Relaxed structures from a DFT study of these cases:
- an O vacancy with added 2 H near the interface of amorphous SiO2 on amorphous InGaZnO4 (model 2)
- an O vacancy near the interface of amorphous SiO2 on amorphous InGaZnO4 (model 2)

They can include metastable forms and reference structures, such as a clean host or a free molecule. Learned potentials proposed many of the starting structures, and made any amorphous part.

A periodic cell (Ga20H2In20O149Si35Zn20, charge +2), relaxed in r2SCAN:
246
Lattice="11 0 0 0 11 0 0 0 26.7144" pbc="T T T"
In 10.991 9.035 0.03
In 8.412 5.793 0.075
Zn 9.022 1.167 0.218
O 6.988 1.465 0.179
O 3.536 9.042 0.152
O 7.245 3.965 0.547
Zn 10.747 3.514 0.593
O 6.72 6.908 0.742
Zn 5.873 0.156 0.917
O 6.781 9.477 0.896
O 9.735 10.545 0.971
Ga 2.549 10.505 1.076
Zn 2.668 7.554 1.22
O 9.737 7.807 1.266
Zn 2.378 2.55 1.706
O 3.949 6.23 1.703
O 4.221 0.061 1.779
O 9.575 2.421 1.819
O 1.448 9.169 1.806
O 1.042 4.084 2.005
O 1.61 0.846 2.126
O 9.086 5.341 2.089
In 8.492 9.224 2.226
Zn 10.722 6.561 2.308
Zn 10.564 0.711 2.412
In 7.903 3.457 2.567
In 5.722 6.662 2.574
O 1.476 6.828 2.978
O 3.463 3.29 3.072
In 2.826 5.238 3.183
O 6.607 2.04 3.376
O 7.452 7.663 3.444
Ga 4.56 10.278 3.443
O 8.953 10.805 3.524
Ga 1.631 8.595 3.615
In 0.051 3.574 3.746
O 6.76 5.088 3.654
O 3.536 8.764 3.718
Ga 8.492 6.016 3.806
O 6.354 10.206 3.767
Zn 4.832 2.404 4.046
Zn 1.923 0.787 4.15
O 0.207 1.629 4.296
Ga 7.386 0.673 4.362
O 9.162 4.082 4.387
O 4.448 6.259 4.43
O 10.035 6.821 4.398
O 3.83 0.635 4.474
O 0.921 9.998 4.622
Zn 10.104 0.102 5.133
O 1.513 4.631 5.114
Zn 6.881 8.7 5.093
Ga 5.759 5.177 5.339
Ga 3.732 7.723 5.44
O 8.616 1.323 5.625
O 1.804 7.782 5.577
O 4.59 3.668 5.67
In 0.229 6.378 6.036
O 5.016 9.029 5.984
Ga 2.776 3.625 6.122
O 8.277 9.576 6.132
O 6.126 0.997 6.228
O 6.697 6.763 6.16
O 2.475 1.806 6.441
In 9.009 3.231 6.361
O 7.065 4.257 6.421
In 4.26 0.115 6.495
Ga 1.103 9.453 6.463
O 10.972 10.922 6.938
O 9.627 5.279 7.048
O 3.998 6.672 7.037
Zn 7.785 0.367 7.231
Zn 6.094 2.725 7.217
Ga 7.821 5.808 7.315
O 2.666 9.933 7.301
Ga 0.92 1.395 7.414
O 10.834 2.873 7.38
Zn 5.591 7.766 7.464
O 10.891 8.333 7.51
Ga 9.087 8.872 7.576
O 2.62 4.15 7.923
O 7.978 2.251 8.091
Zn 0.448 4.401 8.22
O 1.086 6.188 8.229
Ga 2.981 6.019 8.371
O 8.373 7.373 8.387
O 4.432 0.626 8.607
Zn 3.314 2.482 8.815
O 8.348 10.128 8.793
O 5.326 3.12 8.969
O 1.623 1.465 9.134
O 7.236 5.276 9.072
O 5.412 8.675 9.078
In 3.58 9.721 9.161
Ga 0.643 7.797 9.299
O 2.584 7.791 9.614
Ga 8.542 2.647 9.747
O 4.127 5.721 9.838
Ga 5.683 4.687 9.876
Ga 8.768 6.196 9.851
Zn 9.807 10.637 9.993
O 9.402 4.36 10.094
O 9.931 1.545 10.182
O 0.377 9.504 10.175
In 7.04 8.997 10.264
In 5.272 1.387 10.399
H 10.287 4.296 10.516
O 10.431 6.972 10.495
Ga 0.657 2.038 10.559
O 3.623 2.612 10.875
O 0.94 3.872 10.941
O 7.305 2.157 11.068
Ga 3.736 7.114 11.131
O 3.487 10.602 11.058
O 7.906 7.186 11.172
O 6.068 10.641 11.302
O 8.69 9.838 11.526
Ga 2.769 3.998 11.559
O 5.96 4.748 11.709
In 1.591 10.128 11.738
O 5.347 7.853 11.868
O 0.822 1.063 12.089
O 3.042 5.72 12.25
In 9.644 8.107 12.171
O 2.754 8.314 12.329
In 7.584 0.446 12.452
Zn 6.95 3.395 12.66
In 4.484 9.654 12.688
Zn 0.405 4.55 12.825
In 6.745 6.386 12.761
H 0.184 6.15 12.988
O 2.221 3.611 13.35
Zn 1.565 7.1 13.251
O 0.304 8.858 13.363
O 6.166 1.864 13.49
O 8.116 4.645 13.592
O 10.37 3.294 13.83
O 8.4 7.407 13.793
O 2.252 10.592 13.815
O 8.894 0.693 13.919
In 1.028 1.813 13.974
O 5.565 10.499 14.184
In 3.461 5.023 14.288
O 5.279 6.133 14.347
Si 1.056 9.788 14.529
Si 9.145 3.986 14.689
Si 5.575 1.014 14.753
O 0.063 10.979 15.043
O 2.181 6.482 15.099
O 4.102 1.584 15.152
Si 9.419 10.922 15.199
Si 8.23 7.986 15.313
O 8.981 9.392 15.295
O 6.629 8.081 15.549
O 8.26 2.966 15.562
Si 5.322 7.178 15.626
O 4.056 8.19 15.557
O 1.668 2.501 15.732
O 9.851 4.986 15.777
O 1.473 8.885 15.779
O 6.496 1.141 16.086
Si 2.571 7.746 16.082
Si 3.18 2.419 16.178
O 3.906 3.983 16.163
O 8.785 7.149 16.549
O 9.059 0.66 16.571
Si 7.897 1.78 16.595
O 5.168 6.205 16.905
Si 9.401 5.777 17.134
Si 4.69 4.758 17.445
O 3.201 1.929 17.69
O 2.639 7.516 17.651
O 5.933 3.885 17.898
O 8.294 4.952 17.961
O 7.896 2.317 18.106
O 10.573 6.174 18.164
O 0.77 0.779 18.407
Si 7.401 3.769 18.594
O 3.642 4.887 18.631
Si 2.036 1.763 18.811
Si 2.611 7.928 19.228
O 1.425 3.19 19.253
O 9.881 9.772 19.251
O 3.022 9.465 19.472
Si 10.869 0.046 19.566
Si 10.875 6.554 19.727
O 1.146 7.544 19.754
O 2.908 1.084 19.992
O 3.663 7.05 20.059
O 7.385 3.826 20.192
Si 3.814 5.456 20.159
O 9.944 1.139 20.346
O 9.704 7.428 20.44
O 0.155 5.153 20.507
Si 2.573 10.606 20.549
Si 9.297 8.993 20.604
O 0.976 10.499 20.627
Si 1.279 3.988 20.662
O 5.286 5.223 20.689
O 2.683 4.721 21.03
O 7.704 9.055 20.956
Si 6.49 4.441 21.401
Si 9.4 0.598 21.788
O 0.999 2.862 21.784
O 9.829 9.986 21.83
O 7.777 0.549 21.878
O 3.188 10.488 22.006
Si 7.241 10.025 22.208
O 5.839 3.256 22.273
O 7.326 5.484 22.268
O 5.649 9.892 22.304
O 10.045 1.521 22.941
Si 4.409 10.613 23.033
Si 0.467 2.266 23.181
O 4.88 1.103 23.421
O 9.61 4.987 23.404
O 8.814 7.41 23.364
Si 8.256 5.888 23.523
Si 5.296 2.635 23.64
O 7.837 9.743 23.7
O 1.391 1.221 24.033
O 3.94 3.367 24.206
O 0.474 3.482 24.232
O 0.931 6.013 24.283
Si 8.867 8.679 24.368
O 3.9 9.913 24.388
Si 10.773 4.895 24.494
O 6.451 2.838 24.774
O 3.205 7.345 24.813
O 10.308 9.188 24.817
O 7.551 5.647 24.929
Si 2.043 6.373 25.398
O 5.58 8.297 25.444
Si 4.003 8.649 25.37
Si 1.207 1.265 25.654
Si 3.456 3.531 25.734
O 8.165 8.199 25.786
O 2.735 4.961 25.938
O 10.237 4.91 26.051
O 10.789 1.83 26.205
O 2.381 2.358 26.275
O 1.53 10.799 26.253
Si 6.363 2.924 26.391
Si 6.739 8.246 26.533
O 1.291 7.148 26.608
O 4.754 3.191 26.699

A periodic cell (Ga20H2In20O149Si35Zn20, charge +2), relaxed in r2SCAN:
246
Lattice="11 0 0 0 11 0 0 0 26.7144" pbc="T T T"
In 8.392 5.768 0.064
In 10.994 9.042 0.051
Zn 9.025 1.178 0.228
O 6.991 1.451 0.184
O 3.55 9.052 0.154
O 7.257 3.944 0.541
Zn 10.75 3.527 0.596
O 6.718 6.896 0.74
Zn 5.878 0.141 0.92
O 6.793 9.468 0.91
O 9.737 10.562 0.992
Ga 2.559 10.511 1.075
Zn 2.678 7.558 1.214
O 9.755 7.842 1.313
Zn 2.381 2.564 1.693
O 3.963 6.242 1.703
O 4.227 0.068 1.786
O 9.585 2.434 1.831
O 1.462 9.175 1.803
O 1.047 4.094 2.003
O 1.612 0.859 2.117
O 9.085 5.35 2.088
Zn 10.725 6.56 2.318
In 8.499 9.251 2.257
Zn 10.568 0.728 2.42
In 7.912 3.466 2.585
In 5.734 6.68 2.581
O 1.488 6.828 2.967
O 3.474 3.302 3.05
In 2.841 5.247 3.18
O 6.615 2.061 3.405
O 7.467 7.678 3.455
Ga 4.57 10.29 3.452
Ga 1.634 8.589 3.607
O 8.948 10.845 3.553
In 0.058 3.587 3.745
O 6.772 5.104 3.653
O 3.539 8.779 3.722
Ga 8.507 6.024 3.816
O 6.363 10.23 3.782
Zn 4.832 2.427 4.042
Zn 1.937 0.784 4.118
O 0.242 1.651 4.322
Ga 7.379 0.707 4.423
O 9.177 4.085 4.406
O 4.459 6.277 4.425
O 10.059 6.8 4.423
O 3.835 0.652 4.478
O 0.93 10.007 4.591
Zn 10.107 0.138 5.135
O 1.529 4.638 5.119
Zn 6.887 8.721 5.099
Ga 5.765 5.188 5.332
Ga 3.729 7.74 5.434
O 1.797 7.78 5.579
O 8.64 1.364 5.677
O 4.59 3.69 5.657
O 5.016 9.047 5.988
Ga 2.787 3.655 6.14
In 0.236 6.319 6.077
O 6.158 1.008 6.231
O 6.702 6.796 6.151
O 8.27 9.59 6.16
In 9.066 3.272 6.422
O 7.074 4.276 6.401
Ga 1.115 9.471 6.42
In 4.278 0.128 6.491
O 2.53 1.837 6.5
O 10.989 10.942 6.91
O 4.005 6.68 7.018
O 9.592 5.299 7.079
Zn 6.143 2.748 7.21
Zn 7.819 0.416 7.278
Ga 7.812 5.836 7.294
O 2.669 9.942 7.287
Ga 0.931 1.411 7.394
O 10.91 2.938 7.445
Zn 5.59 7.776 7.46
O 10.882 8.369 7.486
Ga 9.061 8.876 7.605
O 2.663 4.176 7.951
O 8.021 2.317 8.155
O 1.075 6.181 8.229
Ga 2.982 6.068 8.36
Zn 0.637 4.305 8.519
O 8.402 7.369 8.45
O 4.473 0.612 8.598
Zn 3.323 2.443 8.769
O 8.322 10.143 8.815
O 5.338 3.118 8.937
O 7.125 5.316 9.02
O 1.641 1.366 9.115
O 5.415 8.654 9.087
In 3.606 9.735 9.149
Ga 0.688 7.901 9.166
O 2.56 7.838 9.551
Ga 8.53 2.738 9.843
O 4.119 5.79 9.828
Ga 5.608 4.679 9.866
Ga 8.619 6.09 9.873
Zn 9.716 10.687 10.062
O 9.91 1.58 10.227
O 0.237 9.459 10.214
In 7.007 9.019 10.292
In 5.281 1.413 10.388
O 10.501 6.935 10.417
Ga 0.671 1.971 10.511
O 9.248 4.407 10.464
H 0.053 6.207 10.734
O 3.631 2.648 10.784
O 0.972 3.838 10.763
O 7.266 2.139 11.113
O 3.433 10.56 11.052
Ga 3.708 7.089 11.16
O 7.969 7.204 11.208
O 5.998 10.646 11.301
Ga 2.696 3.913 11.616
O 8.613 9.854 11.576
O 5.946 4.784 11.688
In 1.545 10.082 11.707
O 5.313 7.869 11.906
Zn 10.423 4.39 12.034
O 0.865 1.067 12.089
O 2.954 5.668 12.238
O 2.67 8.23 12.281
In 9.579 8.17 12.283
In 7.445 0.423 12.553
Zn 6.917 3.421 12.644
H 0.066 6.027 12.724
In 4.375 9.658 12.744
In 6.711 6.412 12.764
Zn 1.464 6.939 13.165
O 0.282 8.848 13.336
O 2.538 3.381 13.375
O 8.143 4.697 13.516
O 6.113 1.952 13.556
O 10.364 3.413 13.711
O 8.318 7.446 13.844
O 2.351 10.441 13.764
O 8.922 0.741 13.853
In 0.995 1.992 13.911
O 5.644 10.544 14.12
In 3.454 4.988 14.271
O 5.276 6.124 14.358
Si 1.087 9.766 14.487
Si 9.158 4.059 14.646
Si 5.578 1.034 14.792
O 0.105 10.989 14.937
O 2.135 6.45 15.045
Si 9.463 10.974 15.133
O 4.091 1.47 15.258
O 8.92 9.471 15.259
Si 8.185 8.053 15.357
O 8.278 3.014 15.494
O 4.013 8.162 15.53
Si 5.289 7.162 15.643
O 6.589 8.087 15.639
O 1.625 2.458 15.743
O 9.831 5.052 15.751
O 1.426 8.858 15.758
Si 2.52 7.708 16.039
O 6.563 1.147 16.081
Si 3.141 2.382 16.186
O 3.881 3.942 16.158
O 9.154 0.744 16.503
Si 7.959 1.829 16.549
O 8.83 7.241 16.565
O 5.111 6.178 16.909
Si 9.384 5.829 17.122
Si 4.661 4.715 17.436
O 2.59 7.481 17.613
O 3.157 1.936 17.711
O 5.924 3.857 17.867
O 8.232 5.026 17.91
O 7.969 2.382 18.055
O 10.554 6.159 18.175
O 0.739 0.775 18.422
Si 7.397 3.803 18.556
O 3.634 4.832 18.641
Si 2.002 1.759 18.832
Si 2.591 7.909 19.188
O 1.392 3.185 19.275
O 9.847 9.772 19.265
O 3 9.449 19.434
Si 10.849 0.034 19.581
Si 10.861 6.548 19.735
O 1.137 7.528 19.747
O 2.876 1.067 20.005
O 3.659 7.035 20.004
O 7.377 3.852 20.155
Si 3.803 5.444 20.151
O 9.94 1.131 20.374
O 0.133 5.152 20.524
O 9.695 7.426 20.451
Si 2.557 10.574 20.534
Si 9.284 8.987 20.623
O 0.96 10.459 20.622
Si 1.261 3.991 20.677
O 5.27 5.224 20.703
O 2.663 4.733 21.034
O 7.695 9.044 20.983
Si 6.495 4.448 21.386
Si 9.395 0.589 21.814
O 0.989 2.868 21.804
O 7.773 0.539 21.907
O 9.823 9.976 21.851
O 3.188 10.436 21.984
O 7.344 5.488 22.244
Si 7.239 10.014 22.235
O 5.867 3.255 22.268
O 5.649 9.879 22.326
O 10.04 1.516 22.965
Si 4.395 10.606 23.022
Si 0.461 2.268 23.198
O 4.849 1.11 23.376
O 9.617 4.984 23.404
O 8.824 7.405 23.373
Si 8.26 5.883 23.514
Si 5.3 2.629 23.623
O 7.836 9.731 23.727
O 1.391 1.222 24.04
O 3.953 3.375 24.198
O 0.474 3.482 24.251
O 0.94 6.014 24.284
Si 8.875 8.669 24.384
O 3.896 9.924 24.39
Si 10.777 4.901 24.498
O 6.451 2.801 24.768
O 3.218 7.351 24.818
O 10.311 9.187 24.836
O 7.54 5.629 24.91
Si 2.053 6.379 25.398
O 5.595 8.315 25.448
Si 4.013 8.658 25.371
Si 1.212 1.269 25.661
Si 3.467 3.535 25.726
O 8.179 8.172 25.801
O 2.748 4.965 25.934
O 10.235 4.922 26.053
O 10.796 1.835 26.218
O 2.39 2.364 26.271
O 1.535 10.803 26.258
Si 6.368 2.906 26.386
Si 6.749 8.241 26.542
O 1.299 7.151 26.607
O 4.763 3.191 26.693

A periodic cell (Ga20H2In20O149Si35Zn20), relaxed in r2SCAN:
246
Lattice="11 0 0 0 11 0 0 0 26.7144" pbc="T T T"
In 10.99 9.021 0.049
O 6.99 1.452 0.137
In 8.419 5.804 0.103
O 3.523 9.031 0.144
Zn 9.023 1.145 0.224
O 7.248 3.959 0.523
Zn 10.728 3.502 0.605
O 6.71 6.915 0.735
O 6.793 9.491 0.894
Zn 5.903 0.186 0.986
O 9.742 10.528 0.98
Ga 2.544 10.506 1.089
Zn 2.657 7.543 1.228
O 9.717 7.777 1.256
Zn 2.354 2.541 1.723
O 3.955 6.227 1.683
O 4.224 0.044 1.771
O 9.534 2.396 1.772
O 1.432 9.164 1.79
O 1.022 4.061 1.999
O 1.616 0.838 2.131
O 9.076 5.316 2.095
In 8.487 9.213 2.252
Zn 10.557 0.718 2.432
Zn 10.697 6.554 2.352
In 7.891 3.434 2.567
In 5.716 6.662 2.584
O 1.482 6.827 2.931
O 3.528 3.314 2.972
In 2.836 5.235 3.179
O 6.598 1.988 3.325
O 7.463 7.638 3.449
Ga 4.557 10.255 3.44
O 8.934 10.805 3.528
O 6.744 5.066 3.643
Ga 1.624 8.587 3.612
O 3.53 8.746 3.681
O 6.355 10.18 3.746
In 0.054 3.61 3.783
Ga 8.482 5.979 3.831
Zn 4.826 2.393 4.01
Zn 1.913 0.826 4.218
O 0.16 1.634 4.237
Ga 7.356 0.66 4.397
O 9.133 4.065 4.392
O 4.444 6.255 4.422
O 10.052 6.753 4.409
O 3.847 0.628 4.454
O 0.913 10.016 4.586
Zn 10.082 0.101 5.131
O 1.546 4.641 5.066
Zn 6.872 8.678 5.106
Ga 5.74 5.152 5.334
Ga 3.711 7.714 5.436
O 1.79 7.786 5.532
O 8.612 1.327 5.637
O 4.585 3.635 5.611
O 5.008 9.014 5.957
Ga 2.769 3.609 6.105
In 0.258 6.325 6.075
O 8.285 9.554 6.115
O 6.15 0.98 6.201
O 6.672 6.761 6.164
O 2.376 1.789 6.285
In 9.011 3.23 6.386
O 7.047 4.253 6.422
Ga 1.099 9.49 6.423
In 4.272 0.098 6.476
O 10.97 10.958 6.915
O 3.952 6.667 7.03
O 9.573 5.282 7.122
Zn 6.103 2.709 7.226
Zn 7.803 0.39 7.258
Ga 7.766 5.812 7.335
O 2.673 9.91 7.259
Ga 0.89 1.463 7.393
O 10.859 2.977 7.404
O 10.892 8.337 7.447
Zn 5.535 7.749 7.476
Ga 9.073 8.861 7.577
O 2.739 4.108 7.875
O 8.006 2.288 8.128
Ga 2.949 5.926 8.347
O 1.046 6.132 8.26
O 8.392 7.369 8.446
O 4.427 0.644 8.562
Zn 10.973 4.504 8.554
Zn 3.318 2.501 8.827
O 8.354 10.15 8.771
O 5.369 3.098 8.975
O 1.651 1.412 9.083
O 7.123 5.312 9.081
O 5.422 8.711 9.058
In 3.58 9.748 9.147
Ga 0.733 7.912 9.156
O 2.59 7.823 9.561
Ga 8.552 2.735 9.799
O 4.083 5.736 9.841
Ga 5.595 4.659 9.912
Ga 8.623 6.138 9.89
Zn 9.799 10.688 9.976
O 0.37 9.548 10.089
O 9.943 1.595 10.184
O 9.45 4.444 10.245
In 7.04 9.048 10.254
In 5.256 1.379 10.398
Ga 0.702 2.004 10.507
O 10.527 7.032 10.464
O 3.645 2.663 10.821
H 0.079 6.318 10.816
O 1.002 3.817 10.911
O 7.319 2.204 11.112
Ga 3.675 7.108 11.129
O 3.475 10.614 11.053
O 7.973 7.22 11.238
O 6.057 10.654 11.329
O 8.696 9.901 11.527
Ga 2.729 3.936 11.666
O 5.916 4.788 11.745
In 1.572 10.103 11.705
O 5.287 7.859 11.886
Zn 10.481 4.419 12.044
O 0.86 1.068 12.083
O 2.962 5.705 12.272
In 9.57 8.214 12.329
O 2.661 8.27 12.285
In 7.57 0.49 12.473
Zn 6.908 3.431 12.671
In 4.429 9.677 12.716
H 0.103 5.996 12.772
In 6.686 6.451 12.766
Zn 1.463 6.979 13.183
O 2.626 3.395 13.436
O 0.298 8.829 13.425
O 8.185 4.705 13.505
O 6.175 1.908 13.558
O 10.389 3.4 13.724
O 2.348 10.494 13.782
O 8.938 0.749 13.905
In 1.056 1.998 13.892
O 8.281 7.493 13.891
O 5.61 10.506 14.195
In 3.498 5.051 14.277
O 5.319 6.176 14.431
Si 1.112 9.79 14.521
Si 9.184 4.055 14.639
Si 5.611 1.009 14.794
O 0.124 -0.001 14.991
O 2.158 6.492 15.078
Si 9.49 10.99 15.177
O 4.142 1.514 15.269
O 8.935 9.496 15.347
Si 8.197 8.082 15.408
O 8.279 3.041 15.509
O 4.046 8.19 15.63
Si 5.321 7.197 15.723
O 1.642 2.446 15.755
O 9.855 5.04 15.764
O 6.621 8.115 15.784
O 1.481 8.92 15.819
O 6.587 1.145 16.1
Si 2.54 7.736 16.077
Si 3.165 2.406 16.175
O 3.884 3.974 16.187
O 9.185 0.781 16.542
Si 7.973 1.846 16.554
O 8.889 7.249 16.585
O 5.13 6.196 16.981
Si 9.408 5.824 17.122
Si 4.66 4.728 17.462
O 3.177 1.954 17.71
O 2.573 7.463 17.653
O 5.919 3.866 17.906
O 8.237 5.046 17.917
O 7.973 2.402 18.066
O 10.576 6.128 18.192
O 0.752 0.777 18.414
Si 7.404 3.822 18.561
O 3.632 4.834 18.673
Si 2.016 1.767 18.813
Si 2.582 7.903 19.215
O 1.396 3.186 19.273
O 9.863 9.764 19.253
O 2.996 9.444 19.452
Si 10.856 0.038 19.565
Si 10.862 6.536 19.746
O 1.127 7.532 19.786
O 2.883 1.071 19.993
O 3.641 7.035 20.051
O 7.391 3.879 20.165
Si 3.799 5.442 20.177
O 9.933 1.128 20.351
O 9.684 7.417 20.442
O 0.139 5.145 20.546
Si 2.558 10.586 20.534
Si 9.285 8.983 20.605
O 0.96 10.479 20.623
Si 1.264 3.978 20.683
O 5.269 5.236 20.729
O 7.693 9.046 20.957
O 2.665 4.716 21.057
Si 6.494 4.447 21.395
Si 9.389 0.587 21.791
O 0.986 2.839 21.789
O 9.819 9.975 21.831
O 7.766 0.539 21.871
O 3.19 10.458 21.983
O 5.859 3.234 22.243
Si 7.235 10.015 22.213
O 7.327 5.477 22.28
O 5.645 9.873 22.308
O 10.028 1.511 22.945
Si 4.399 10.601 23.024
Si 0.455 2.252 23.191
O 4.874 1.097 23.384
O 9.618 4.996 23.4
O 8.804 7.415 23.358
Si 8.26 5.889 23.534
Si 5.303 2.627 23.616
O 7.843 9.747 23.699
O 1.382 1.205 24.023
O 3.949 3.362 24.176
O 0.467 3.477 24.224
O 0.943 6.001 24.266
Si 8.868 8.678 24.376
O 3.886 9.909 24.377
Si 10.777 4.895 24.498
O 6.463 2.83 24.741
O 3.219 7.341 24.791
O 10.311 9.175 24.82
O 7.566 5.649 24.94
Si 2.056 6.37 25.383
O 5.583 8.319 25.439
Si 4 8.649 25.371
Si 1.212 1.256 25.653
Si 3.463 3.52 25.712
O 8.157 8.205 25.781
O 2.752 4.955 25.906
O 10.239 4.908 26.046
O 10.791 1.82 26.185
O 2.386 2.353 26.241
O 1.541 10.793 26.246
Si 6.377 2.916 26.366
Si 6.735 8.259 26.541
O 1.3 7.146 26.581
O 4.767 3.18 26.659

A periodic cell (Ga20H2In20O149Si35Zn20), relaxed in r2SCAN:
246
Lattice="11 0 0 0 11 0 0 0 26.7144" pbc="T T T"
O 7.021 1.438 0.103
In 8.43 5.817 0.138
In 0.017 8.973 0.059
O 3.507 9.001 0.128
Zn 9.054 1.089 0.214
O 7.26 3.945 0.524
Zn 10.724 3.47 0.604
O 6.703 6.927 0.759
O 6.793 9.498 0.928
O 9.763 10.467 0.985
Zn 5.962 0.242 1.089
Ga 2.563 10.465 1.092
Zn 2.679 7.5 1.237
O 9.727 7.696 1.241
Zn 2.364 2.488 1.719
O 3.962 6.183 1.723
O 9.55 2.337 1.778
O 1.465 9.112 1.816
O 4.255 10.965 1.793
O 1.026 3.997 2.008
O 1.64 0.783 2.144
O 9.081 5.254 2.111
In 8.488 9.123 2.246
Zn 10.566 0.639 2.437
Zn 10.698 6.491 2.383
In 7.882 3.357 2.549
In 5.724 6.6 2.62
O 3.561 3.254 2.95
O 1.486 6.762 2.952
O 6.596 1.841 3.24
In 2.834 5.162 3.197
Ga 4.568 10.15 3.446
O 7.482 7.546 3.474
O 8.934 10.694 3.525
Ga 1.658 8.506 3.644
O 6.737 4.971 3.651
O 3.556 8.643 3.744
In 0.038 3.49 3.769
O 6.356 10.059 3.807
Ga 8.49 5.881 3.855
Zn 4.831 2.278 3.981
Zn 1.913 0.712 4.248
O 0.146 1.514 4.235
Ga 7.359 0.559 4.388
O 9.116 3.959 4.38
O 10.062 6.657 4.432
O 3.862 0.524 4.462
O 4.428 6.145 4.49
O 0.936 9.895 4.649
O 1.546 4.521 5.054
Zn 10.081 10.946 5.135
Zn 6.903 8.57 5.16
Ga 5.747 5.029 5.346
Ga 3.73 7.595 5.529
O 8.624 1.218 5.61
O 4.598 3.497 5.597
O 1.81 7.663 5.599
O 5.035 8.883 6.042
Ga 2.771 3.454 6.053
In 0.273 6.204 6.093
O 6.165 0.883 6.191
O 2.341 1.647 6.248
O 6.67 6.66 6.163
O 8.337 9.457 6.156
In 9.003 3.111 6.373
O 7.045 4.149 6.456
Ga 1.118 9.344 6.507
In 4.311 10.967 6.474
O 10.944 10.807 6.935
O 9.582 5.153 7.066
Zn 7.817 0.264 7.243
O 3.959 6.572 7.175
Zn 6.104 2.593 7.27
Ga 7.788 5.727 7.322
O 2.703 9.821 7.289
Ga 0.86 1.329 7.37
O 10.856 2.854 7.387
Zn 5.589 7.619 7.565
O 10.962 8.235 7.623
Ga 9.154 8.793 7.627
O 2.774 3.91 7.83
O 7.99 2.131 8.103
O 1.059 5.976 8.318
Ga 2.924 5.686 8.366
O 8.485 7.247 8.366
O 4.486 0.565 8.57
Zn 10.902 4.388 8.557
Zn 3.328 2.291 8.765
O 8.366 10.049 8.82
O 5.444 3.04 9.047
O 1.635 1.194 9.054
O 6.983 5.44 9.068
O 5.431 8.62 9.133
In 3.606 9.668 9.166
Ga 0.628 7.596 9.394
Ga 8.541 2.583 9.77
O 2.513 7.829 9.752
Ga 5.571 4.644 9.925
Ga 8.606 6.122 9.877
O 9.331 4.311 10.021
O 3.83 5.448 10.025
O 9.992 1.506 10.111
Zn 9.775 10.61 10.064
In 7.011 9.11 10.335
Ga 0.745 2.015 10.411
In 5.244 1.355 10.47
O 0.111 9.189 10.466
O 10.436 6.596 10.646
O 3.529 2.534 10.736
O 1.066 3.839 10.707
O 3.504 10.562 11.071
O 7.377 2.159 11.164
O 7.89 7.266 11.167
Ga 3.492 7.228 11.277
Ga 2.862 4.121 11.356
O 6.061 10.678 11.47
Zn 10.561 4.733 11.601
O 8.672 9.89 11.626
In 1.572 10.192 11.661
O 5.835 4.824 11.771
O 0.866 1.157 12.033
O 5.128 7.883 11.998
In 9.715 8.11 12.128
O 2.702 5.848 12.3
O 2.52 8.437 12.527
In 7.644 0.495 12.608
Zn 6.943 3.491 12.611
In 6.687 6.533 12.75
In 4.394 9.765 12.865
O 2.901 3.463 13.156
H 10.847 6.958 13.296
O 0.05 9.709 13.329
H 10.399 10.473 13.252
O 10.493 3.854 13.439
O 8.12 4.872 13.449
Zn 1.438 7.042 13.356
O 6.272 1.964 13.563
In 1.157 2.389 13.621
O 9.309 0.701 13.85
O 8.262 7.695 13.804
O 2.422 10.779 13.865
In 3.601 5.079 14.156
O 5.651 10.614 14.304
O 5.377 6.206 14.442
Si 9.25 4.261 14.468
Si 1.183 10.108 14.587
Si 5.637 1.147 14.825
O 2.264 6.398 15.13
O 4.154 1.653 15.229
Si 9.598 0.093 15.321
O 8.483 3.061 15.254
Si 8.21 8.223 15.338
O 1.442 8.777 15.44
O 8.834 9.688 15.396
O 0.228 0.064 15.459
O 1.661 2.726 15.526
O 4.061 8.259 15.534
O 9.834 5.154 15.71
Si 5.335 7.259 15.705
O 6.652 8.142 15.799
Si 2.566 7.752 15.98
O 6.598 1.433 16.116
Si 3.132 2.543 16.085
O 3.899 4.068 16.154
Si 8.037 2.086 16.471
O 9.03 7.429 16.465
O 9.139 0.931 16.596
Si 9.407 5.985 17.048
O 5.048 6.318 16.989
Si 4.625 4.826 17.438
O 3.023 2.016 17.586
O 2.518 7.675 17.575
O 8.131 5.362 17.834
O 8.108 2.758 17.928
O 5.91 4.003 17.882
O 10.562 6.178 18.16
O 0.689 0.844 18.411
Si 7.404 4.079 18.501
O 3.599 4.871 18.656
Si 1.956 1.834 18.771
Si 2.561 7.988 19.167
O 1.357 3.248 19.266
O 9.865 9.81 19.259
O 2.971 9.519 19.456
Si 10.825 0.103 19.578
Si 10.848 6.581 19.716
O 1.123 7.567 19.748
O 2.882 1.145 19.911
O 3.638 7.095 19.955
O 7.392 4.066 20.108
Si 3.766 5.504 20.152
O 9.879 1.174 20.36
O 9.679 7.461 20.425
O 0.098 5.192 20.527
Si 2.554 10.683 20.516
Si 9.282 9.023 20.604
O 0.955 10.592 20.637
Si 1.23 4.034 20.678
O 5.216 5.29 20.756
O 2.619 4.802 21.036
O 7.692 9.074 20.962
Si 6.476 4.516 21.382
Si 9.368 0.617 21.807
O 0.973 2.891 21.791
O 9.818 10.01 21.831
O 7.747 0.556 21.903
O 3.213 10.579 21.954
O 5.888 3.25 22.201
Si 7.23 10.024 22.23
O 7.294 5.515 22.316
O 5.641 9.862 22.314
O 10.026 1.536 22.952
Si 4.409 10.625 23.02
Si 0.458 2.27 23.19
O 4.935 1.102 23.395
O 9.601 4.996 23.422
O 8.805 7.422 23.383
Si 5.347 2.643 23.588
Si 8.25 5.901 23.563
O 7.849 9.755 23.709
O 1.387 1.21 24.008
O 3.982 3.362 24.151
O 0.465 3.479 24.24
O 0.939 5.995 24.273
O 3.867 9.903 24.348
Si 8.865 8.684 24.4
Si 10.768 4.893 24.514
O 6.507 2.859 24.713
O 3.227 7.332 24.771
O 10.315 9.168 24.84
O 7.569 5.67 24.977
Si 2.073 6.353 25.372
O 5.583 8.338 25.445
Si 3.996 8.648 25.353
Si 1.231 1.237 25.643
Si 3.489 3.502 25.689
O 8.146 8.231 25.806
O 2.779 4.94 25.885
O 10.239 4.897 26.065
O 10.807 1.792 26.183
O 2.408 2.337 26.222
O 1.563 10.778 26.245
Si 6.409 2.907 26.339
O 4.794 3.153 26.629
O 1.326 7.117 26.584
Si 6.721 8.274 26.563
